Relaxed structures: amorphous Si50B41Zr9 oxide

A learned potential made each cell by melting and quenching, and DFT then relaxed it at 0 K.

A cell of the glass, with its volume free (B14O63Si18Zr3), relaxed in r2SCAN+rVV10:
98
Lattice="11.1387 0 0 0 11.1387 0 0 0 11.1387" pbc="T T T"
Si 0.424 4.324 0.112
O 10.004 3.854 0.278
O 4.923 8.904 0.307
B 6.325 9.28 0.354
O 11.1 8.965 0.462
O 3.426 7.114 0.711
O 3.294 0.082 0.889
O 9.14 10.711 1.178
O 8.509 8.049 1.323
O 5.847 1.943 1.619
O 1.101 4.031 1.56
O 6.506 9.88 1.622
Si 0.347 8.913 2.005
Zr 4.537 10.283 2.137
O 8.214 5.811 2.17
B 8.163 7.156 2.242
Si 2.928 7.397 2.247
O 1.364 7.68 2.3
O 1.006 10.38 2.424
O 0.758 1.581 2.476
Zr 8.613 9.799 2.685
B 0.35 0.344 2.844
O 3.697 8.699 2.832
Si 0.943 3.128 2.909
O 6.929 3.999 2.891
O 10.251 8.751 3.045
Si 6.19 2.592 3.067
B 7.953 4.867 3.136
O 3.306 6.14 3.22
O 5.626 6.6 3.329
O 7.645 7.777 3.451
O 10.376 0.227 3.752
O 7.2 1.566 3.843
O 2.305 3.243 3.774
O 10.85 3.551 3.878
B 4.465 6.131 3.934
O 5.302 10.912 3.879
O 4.83 2.686 3.95
B 6.427 7.461 4.013
O 8.667 4.863 4.299
Si 6.539 0.358 4.701
Si 3.426 2.653 4.774
O 7.795 10.384 4.771
Si 9.998 4.306 5.037
O 4.581 5.708 5.214
O 6.004 8.047 5.15
O 2.998 1.171 5.285
Si 10.68 10.998 5.333
O 1.141 10.881 5.428
O 10.919 5.444 5.727
O 9.841 9.659 5.732
B 8.494 9.66 5.805
B 2.083 0.514 6.071
O 3.524 3.557 6.11
O 6.185 0.829 6.183
O 9.507 3.397 6.283
O 10.129 0.957 6.35
Si 3.658 5.138 6.419
O 2.251 5.93 6.396
Si 6.267 8.467 6.684
O 7.812 8.997 6.746
Si 0.813 5.478 6.983
O 5.229 9.658 7.025
Si 9.705 2.175 7.318
O 1.998 0.559 7.44
Si 5.58 0.047 7.475
O 1.082 4.021 7.659
O 6.117 7.244 7.68
O 4.262 0.801 7.937
O 4.357 5.361 7.856
O 8.341 1.9 8.129
O 0.272 6.44 8.143
B 2.991 0.621 8.387
O 10.81 2.368 8.493
O 6.693 11.116 8.597
B 0.627 3.299 8.738
Si 5.282 6.356 8.732
Si 7.964 0.749 9.237
O 9.485 5.07 9.427
Si 10.543 6.348 9.515
O 9.183 10.888 9.461
O 6.338 5.551 9.63
O 9.715 7.686 9.631
O 2.688 0.463 9.713
O 4.427 7.31 9.716
O 1.107 3.501 10.014
B 6.572 4.419 10.326
O 4.832 1.021 10.545
B 9.084 4.37 10.547
O 7.183 9.134 10.533
O 7.39 1.454 10.593
O 5.599 3.486 10.57
Zr 9.299 9.305 10.707
B 3.571 0.534 10.779
O 0.376 5.894 10.782
O 7.789 4.149 10.861
B 4.255 7.75 10.984
Si 5.968 1.993 11.123

A cell of the glass, with its volume free (B16O66Si18Zr3), relaxed in r2SCAN+rVV10:
103
Lattice="11.2016 0 0 0 11.2016 0 0 0 11.2016" pbc="T T T"
O 0.16 6.776 0.029
B 5.424 6.296 0.178
O 9.016 7.231 0.153
O 4.896 1.565 0.255
B 10.089 6.439 0.43
O 3.787 9.094 0.505
O 9.991 5.235 1.08
B 4.38 2.016 1.281
Si 0.129 2.482 1.317
O 0.336 0.884 1.44
O 4.87 6.471 1.421
O 5.889 10.759 1.65
B 9.296 4.254 1.73
O 1.679 9.818 1.838
O 9.899 3.016 1.866
B 3.596 6.3 1.913
Si 3.046 8.947 1.947
O 1.286 3.243 2.134
O 3.158 5.035 2.126
O 2.776 7.355 2.195
O 3.799 2.506 2.323
O 8.081 4.498 2.291
Si 0.782 10.968 2.516
Si 2.68 3.668 2.762
O 7.148 9.118 2.803
B 6.438 10.31 2.779
B 7.19 3.87 3.128
O 10.639 10.275 3.09
O 7.055 2.491 3.154
O 8.838 0.594 3.319
O 3.812 9.458 3.287
O 1.485 0.641 3.716
B 7.224 8.253 3.837
O 6.403 4.645 3.926
O 6.424 11.147 3.897
B 9.821 11.053 3.866
Si 7.463 1.176 3.998
O 8.29 7.363 3.976
O 2.63 3.755 4.369
B 3.309 9.302 4.584
O 6.296 8.286 4.807
B 1.937 0.193 4.939
O 1.688 6.242 5.063
O 2.3 10.082 5.052
O 10.091 11.122 5.213
O 10.506 6.768 5.26
B 0.356 5.937 5.353
Si 9.025 7.347 5.412
O 3.79 8.362 5.421
O 7.701 1.456 5.568
Si 2.006 4.674 5.552
O 0.344 4.593 5.771
Zr 6.478 4.868 5.881
O 2.007 1.026 6.018
Si 5.25 7.975 5.982
O 9.004 8.856 5.971
O 8.146 3.749 6.075
O 5.293 6.415 6.328
B 8.187 2.447 6.374
Si 9.945 10.071 6.414
O 8.147 6.489 6.525
O 5.268 3.477 6.553
O 2.852 4.501 6.888
O 0.103 9.543 7.065
O 5.644 8.943 7.219
O 3.885 10.892 7.255
Si 2.716 0.785 7.498
O 8.745 2.079 7.595
Si 4.024 3.605 7.58
O 9.3 10.912 7.676
O 3.38 2.188 7.963
B 9.399 1.014 8.073
Si 8.297 6.342 8.183
Si 4.768 9.909 8.18
O 9.746 5.721 8.446
O 7.049 5.323 8.462
O 1.685 0.294 8.624
O 11.102 3.794 8.616
B 10.979 5.158 8.611
O 4.605 4.367 8.906
O 0.861 5.951 8.856
O 8.177 7.737 8.949
Zr 0.205 10.162 8.952
O 10.341 1.238 9.076
O 3.796 8.941 9.058
O 5.639 10.788 9.196
Si 6.095 4.488 9.525
O 1.143 8.563 9.493
Si 10.489 2.777 9.696
O 6.701 3.012 9.708
Si 1.183 7.051 10.016
O 9.884 9.477 10.069
B 7.859 2.483 10.208
O 9.012 3.25 10.173
O 5.276 7.272 10.431
Si 3.867 8.093 10.405
Si 8.65 8.494 10.353
O 2.732 6.919 10.516
O 7.876 1.226 10.7
O 0.3 2.763 10.939
O 7.438 9.366 10.929
O 6.057 5.141 11.015
Zr 6.446 11.065 10.964

A cell of the glass, with its volume free (B14O65Si18Zr4), relaxed in r2SCAN+rVV10:
101
Lattice="11.2626 0 0 0 11.2626 0 0 0 11.2626" pbc="T T T"
B 3.681 2.624 0
Si 8.217 3.489 0.341
O 7.103 9.542 0.261
O 4.284 10.57 0.505
O 8.68 5.043 0.565
O 5.223 8.171 0.64
O 9.409 2.558 0.984
O 8.127 0.573 1.089
O 6.883 3.344 1.2
B 6.29 8.897 1.151
B 9.317 1.233 1.306
O 3.557 2.744 1.358
O 9.292 7.04 1.446
O 1.586 7.545 1.393
B 8.47 5.975 1.665
B 3.724 10.542 1.778
O 10.377 0.592 1.875
O 3.211 9.371 2.283
O 6.425 9.086 2.471
O 3.683 0.369 2.552
O 7.61 5.653 2.63
Si 1.793 8.649 2.562
O 0.662 9.822 2.576
Si 4.008 1.945 2.692
Zr 6.555 3.952 3.134
Si 10.961 11.009 3.106
O 5.472 2.202 3.237
O 2.863 2.423 3.766
O 4.85 4.843 3.78
O 1.784 7.804 3.942
O 0.521 0.798 4.047
O 9.768 10.408 4.019
Si 6.529 9.03 4.057
O 7.996 8.507 4.447
B 2.391 3.22 4.678
O 5.432 8.005 4.657
O 6.202 10.484 4.662
O 7.613 3.49 4.759
O 10.586 8.027 4.779
B 4.27 5.006 4.949
Si 9.402 9.112 4.914
Si 0.112 1.787 5.245
O 9.846 2.222 5.183
O 1.092 3.161 5.197
O 3.077 4.271 5.316
Si 0.841 7.825 5.27
B 6.318 0.379 5.363
O 7.533 0.974 5.508
Si 8.308 2.39 5.702
O 4.639 5.852 5.947
O 5.197 0.881 5.995
Si 4.846 7.454 6.038
O 0.905 6.433 6.095
O 1.345 9.136 6.147
O 3.359 8.016 6.335
B 2.688 9.203 6.436
O 9.306 9.512 6.491
O 0.446 1.125 6.68
O 2.795 1.582 6.845
O 3.345 10.335 6.781
Zr 1.649 4.832 6.914
Si 4.034 0.509 7.035
O 8.621 7.338 7.241
O 8.405 2.755 7.29
O 5.777 7.856 7.285
B 1.587 1.194 7.413
B 9.119 8.598 7.492
O 0.568 3.762 8.11
O 7.397 5.007 8.083
O 2.82 5.427 8.319
O 4.597 0.565 8.54
Si 7.56 3.44 8.497
Si 8.158 6.387 8.498
O 6.138 2.668 8.595
O 1.547 0.917 8.742
O 9.39 8.953 8.779
Si 5.656 7.717 8.899
O 11.104 10.585 9.051
O 9.467 6.014 9.323
O 4.617 6.561 9.315
B 0.356 0.537 9.397
B 3.363 6.052 9.402
O 7.114 7.26 9.408
B 9.873 10.085 9.375
Si 5.569 1.434 9.496
O 5.127 9.138 9.493
O 6.753 0.481 10.05
Zr 0.788 3.247 10.033
O 8.228 3.27 9.981
O 11.136 1.452 10.263
O 9.131 10.695 10.318
O 0.41 7.647 10.383
O 2.687 3.087 10.461
O 2.632 6.193 10.556
O 2.817 8.773 10.641
O 4.793 2.029 10.76
Si 4.352 9.161 10.924
Si 1.857 7.539 11.047
O 0.109 4.692 11.14
Zr 10.304 6.336 11.052
Si 7.73 10.947 11.062

A cell of the glass, with its volume free (B14O63Si18Zr3), relaxed in r2SCAN+rVV10:
98
Lattice="11.1127 0 0 0 11.1127 0 0 0 11.1127" pbc="T T T"
Si 2.551 8.359 0.04
O 9.111 1.726 0.076
O 5.028 5.119 0.117
O 4.15 8.027 0.067
Si 9.814 0.291 0.346
O 9.614 7.216 0.577
O 8.323 5.232 0.682
O 6.768 7.971 0.658
Si 5.413 8.841 0.667
O 4.926 0.709 0.914
O 1.125 2.922 0.99
B 9.181 6.12 1.29
O 1.862 0.728 1.539
O 3.982 3.101 1.535
O 1.975 7.813 1.46
Si 4.489 4.642 1.577
O 10.147 0.209 1.912
B 1.442 2.004 1.909
Si 4.84 1.829 2.044
O 3.236 5.517 2.081
O 5.123 9.389 2.167
O 6.342 2.361 2.395
O 5.808 4.693 2.551
O 9.543 5.912 2.577
Si 2.646 6.909 2.627
B 6.702 3.649 2.708
B 9.651 0.324 3.159
O 7.948 3.818 3.202
B 4.373 8.962 3.229
O 4.166 1.198 3.349
O 1.331 2.28 3.254
O 3.897 7.691 3.28
O 8.684 10.575 3.615
Si 9.131 4.794 3.684
O 1.551 6.658 3.796
O 10.113 1.287 4.003
O 10.419 3.904 4.037
Si 0.074 2.481 4.222
O 4.095 9.789 4.262
Si 4.444 0.222 4.589
O 0.663 8.733 4.679
B 1.122 7.436 4.805
O 5.996 0.372 5.028
O 8.588 5.626 4.974
Zr 7.792 10.813 5.333
O 0.616 2.376 5.732
O 3.456 0.613 5.797
B 0.35 9.219 5.93
O 1.12 7.061 6.139
O 7.367 9.006 6.173
O 8.724 1.122 6.305
O 1.551 4.749 6.28
O 10.215 9.013 6.484
Si 8.432 5.385 6.555
O 1.271 9.941 6.665
B 3.689 1.514 6.81
O 3.091 2.722 6.773
Si 1.532 3.188 6.782
O 8.765 3.831 6.837
B 1.318 5.914 6.888
B 2.485 9.651 7.074
O 6.966 5.739 7.171
O 9.449 6.478 7.246
Si 8.463 2.315 7.358
O 3.538 9.288 7.571
O 6.875 2.176 7.714
Si 9.813 7.985 7.678
Si 7.017 9.086 7.727
O 4.513 1.154 7.826
O 6.655 10.628 8.03
O 0.957 3.026 8.235
O 1.249 6.08 8.244
Si 5.998 1 8.37
O 6.116 7.93 8.411
Si 6.334 6.306 8.547
O 8.514 8.68 8.484
O 9.337 2.043 8.673
O 10.94 7.928 8.843
O 4.975 5.562 8.922
B 0.985 7.174 9.022
O 7.502 6.21 9.759
O 7.985 3.865 9.927
O 5.984 1.175 9.972
O 3.081 4.544 9.994
B 4.311 5.062 10.042
O 1.845 7.496 9.998
O 2.306 1.419 10.119
Si 9.331 2.888 10.065
Zr 1.504 3.289 10.143
O 10.6 3.816 10.277
B 7.919 5.08 10.507
O 0.11 0.124 10.691
Zr 8.359 8.321 10.708
O 5.774 10.064 10.755
B 5.563 0.298 10.916
O 2.373 9.933 10.933
O 8.851 10.163 11.03
Si 1.696 0.292 11.082

A cell of the glass, with its volume free (B16O66Si18Zr3), relaxed in r2SCAN+rVV10:
103
Lattice="11.4197 0 0 0 11.4197 0 0 0 11.4197" pbc="T T T"
O 7.405 4.207 0.193
O 3.641 8.921 0.165
O 3.677 4.014 0.426
B 2.923 7.786 0.398
Zr 10.059 10.729 0.668
O 6.284 6.489 0.771
O 9.168 8.943 0.901
B 7.602 0.348 1.076
O 1.774 7.857 1.097
O 11.168 1.453 1.204
O 9.291 3.221 1.183
Si 9.706 7.481 1.273
O 6.384 0.806 1.48
O 2.141 2.623 1.548
B 2.976 3.727 1.548
B 10.403 2.586 1.57
O 0.252 10.023 1.601
O 8.759 0.456 1.758
O 8.594 6.552 2.067
Si 0.791 8.597 2.136
Si 6.954 6.46 2.244
Si 0.887 2.028 2.337
O 10.951 7.572 2.291
O 11.11 3.175 2.64
O 3.031 4.485 2.675
Si 5.704 0.81 2.945
O 6.882 5.028 2.997
Zr 8.706 4.271 3.076
O 4.615 11.036 3.061
O 5.018 2.27 3.185
O 6.365 7.624 3.18
O 1.266 1.129 3.604
B 3.897 5.014 3.61
O 4.13 6.339 3.631
O 1.498 8.717 3.563
O 8.295 2.668 4.031
O 4.243 8.899 3.971
O 6.796 0.544 4.108
B 4.275 2.794 4.203
Si 5.066 7.539 4.163
B 4.461 10.231 4.152
O 4.43 4.138 4.521
O 9.608 5.156 4.55
O 3.348 2.067 4.871
B 1.555 8.584 4.897
Si 7.57 1.622 5.035
Si 1.833 1.588 5.085
O 4.494 10.756 5.409
O 2.139 7.493 5.494
O 0.833 2.754 5.573
B 10.494 5.069 5.574
O 0.131 5.928 5.593
O 5.538 7.429 5.693
O 1.039 9.563 5.703
O 8.684 0.858 5.91
O 6.493 2.413 5.961
O 1.819 0.493 6.24
Si 1.342 6.503 6.492
O 10.349 4.126 6.572
B 4.433 10.211 6.669
B 6.118 6.82 6.777
O 6.229 5.476 6.868
Si 1.725 10.434 6.879
Si 0.017 2.992 6.976
O 2.409 5.399 6.968
O 3.228 9.938 7.246
Zr 5.81 3.632 7.343
Si 9.307 0.761 7.395
O 5.583 10.012 7.369
O 10.622 1.714 7.505
O 3.874 3.36 7.715
O 9.783 10.663 7.657
O 0.714 7.305 7.752
O 6.571 7.612 7.803
O 1.143 3.394 8.076
Si 2.549 4.213 8.074
O 0.896 10.413 8.244
O 8.202 1.167 8.482
B 10.998 7.355 8.515
Si 6.056 8.959 8.508
O 10.302 6.212 8.81
Si 10.813 10.131 8.793
O 6.931 3.114 8.868
O 10.553 8.543 8.996
B 7.837 2.186 9.324
O 7.196 9.681 9.429
O 2.745 4.87 9.536
O 4.833 8.58 9.535
O 7.84 6.227 10.027
Si 9.439 5.843 10.133
O 5.306 5.218 10.154
O 10.601 10.86 10.203
O 9.531 4.265 10.417
O 8.361 2.23 10.579
B 6.88 10.224 10.646
Si 3.772 5.189 10.728
B 4.715 9.133 10.786
Si 6.707 5.498 10.943
B 8.594 3.493 11.186
O 5.687 9.977 11.27
O 7.768 11.05 11.284
O 3.363 6.58 11.379
O 10.114 6.652 11.372

A cell of the glass, with its volume free (B14O63Si18Zr3), relaxed in r2SCAN+rVV10:
98
Lattice="11.0561 0 0 0 11.0561 0 0 0 11.0561" pbc="T T T"
O 10.812 1.567 0.112
Si 4.956 2.125 0.131
O 9.907 3.957 0.08
O 2.127 3.807 0.209
B 6.251 10.881 0.163
Si 10.569 11.052 0.27
O 9.213 8.649 0.447
O 10.892 6.401 0.662
O 0.786 10.373 1.007
Si 10.4 2.804 1.067
Si 1.85 9.155 1.129
O 9.24 10.906 1.237
O 5.751 10.504 1.366
B 1.856 3.658 1.546
B 8.999 9.598 1.509
O 4.92 2.615 1.679
O 3.263 9.693 1.685
O 0.611 3.29 1.929
O 4.901 5.274 1.992
O 9.213 2.514 2.106
O 5.302 8.048 2.114
Zr 10.083 7.395 2.158
O 1.194 8.131 2.225
O 8.596 6.097 2.255
Si 4.774 9.584 2.252
O 2.773 3.819 2.537
Si 4.394 3.845 2.608
O 8.935 8.999 2.699
Si 5.018 6.647 2.892
Si 8.985 2.959 3.64
Si 7.821 5.674 3.601
O 3.584 6.868 3.618
O 7.788 4.044 3.668
O 6.345 6.32 3.783
O 4.767 10.192 3.761
O 4.837 3.695 4.167
O 10.758 7.288 4.179
Zr 1.899 7.663 4.266
O 10.367 3.496 4.398
O 8.952 1.614 4.607
O 2.464 9.447 4.74
O 8.717 6.258 4.823
O 3.039 0.911 4.924
O 0.655 1.217 4.971
B 9.631 7.273 5.017
Si 3.691 10.48 4.951
Si 10.386 2.102 5.304
B 1.914 1.493 5.45
Si 5.093 4.201 5.693
O 4.446 5.668 5.851
O 9.39 8.176 5.997
O 6.643 4.301 6.104
O 1.901 7.12 6.162
O 4.43 10.34 6.402
O 2.002 2.4 6.477
O 4.961 7.863 6.551
O 8.867 4.183 6.731
B 7.687 4.906 6.738
O 4.456 3.208 6.795
B 4.505 6.611 6.819
O 10.212 2.257 6.911
B 1.149 7.423 7.258
O 7.641 6.109 7.364
O 11.033 6.74 7.432
Si 4.932 9.217 7.449
B 9.381 3.176 7.479
Si 3.145 2.716 7.582
Zr 9.169 7.331 7.777
O 6.432 9.492 8.031
O 4.062 6.323 8.08
O 1.552 8.466 8.104
O 3.52 1.381 8.408
O 2.571 3.787 8.645
O 9.083 3.093 8.813
O 4.004 9.081 8.781
O 8.415 8.859 9.118
Si 2.436 9.183 9.243
B 7.168 9.488 9.175
B 4.455 5.922 9.298
O 9.388 5.703 9.472
O 2.248 10.788 9.513
B 3.12 0.795 9.574
O 0.974 5.568 9.575
O 5.769 5.625 9.58
O 10.436 7.893 9.592
Si 2.281 4.705 9.939
Si 8.874 4.207 9.952
O 10.207 10.251 9.972
B 6.086 4.422 10.138
Si 10.778 6.382 10.144
B 9.602 8.978 10.112
O 3.499 5.727 10.245
O 5.127 3.451 10.264
O 6.794 9.957 10.38
O 7.374 4.176 10.499
O 2.113 8.503 10.7
O 3.618 1.266 10.775
O 6.213 1.143 10.864
